Relaxed crystal structures

Cs2NaTlBr6 (Fm-3m), relaxed in r2SCAN+rVV10:
{"group": "Fm-3m", "cell": {"a": 11.158}, "sites": [["Cs", "8c", 0.25, 0.25, 0.25], ["Na", "4a", 0, 0, 0], ["Tl", "4b", 0.5, 0.5, 0.5], ["Br", "24e", 0.2547, 0, 0]]}

Cs2NaI (Fm-3m), relaxed in r2SCAN+rVV10:
{"group": "Fm-3m", "cell": {"a": 9.633}, "sites": [["Cs", "8c", 0.25, 0.25, 0.25], ["Na", "4b", 0.5, 0.5, 0.5], ["I", "4a", 0, 0, 0]]}

NaTl2ScBr6 (Fm-3m), relaxed in r2SCAN+rVV10:
{"group": "Fm-3m", "cell": {"a": 10.763}, "sites": [["Tl", "8c", 0.25, 0.25, 0.25], ["Na", "4a", 0, 0, 0], ["Sc", "4b", 0.5, 0.5, 0.5], ["Br", "24e", 0.2573, 0, 0]]}

Na2PtBr6 (Fm-3m), relaxed in r2SCAN+rVV10:
{"group": "Fm-3m", "cell": {"a": 10.093}, "sites": [["Na", "8c", 0.25, 0.25, 0.25], ["Pt", "4a", 0, 0, 0], ["Br", "24e", 0.2444, 0, 0]]}

Na2PtCl6 (Fm-3m), relaxed in r2SCAN+rVV10:
{"group": "Fm-3m", "cell": {"a": 9.485}, "sites": [["Na", "8c", 0.25, 0.25, 0.25], ["Pt", "4a", 0, 0, 0], ["Cl", "24e", 0.2442, 0, 0]]}

Na2PdCl6 (Fm-3m), relaxed in r2SCAN+rVV10:
{"group": "Fm-3m", "cell": {"a": 9.44}, "sites": [["Na", "8c", 0.25, 0.25, 0.25], ["Pd", "4a", 0, 0, 0], ["Cl", "24e", 0.2448, 0, 0]]}

Na2GeCl6 (Fm-3m), relaxed in r2SCAN+rVV10:
{"group": "Fm-3m", "cell": {"a": 9.459}, "sites": [["Na", "8c", 0.25, 0.25, 0.25], ["Ge", "4a", 0, 0, 0], ["Cl", "24e", 0.242, 0, 0]]}

CsNaGe2Cl6 (Fm-3m), relaxed in r2SCAN+rVV10:
{"group": "Fm-3m", "cell": {"a": 10.387}, "sites": [["Cs", "4a", 0, 0, 0], ["Na", "4b", 0.5, 0.5, 0.5], ["Ge", "8c", 0.25, 0.25, 0.25], ["Cl", "24d", 0, 0.25, 0.25]]}
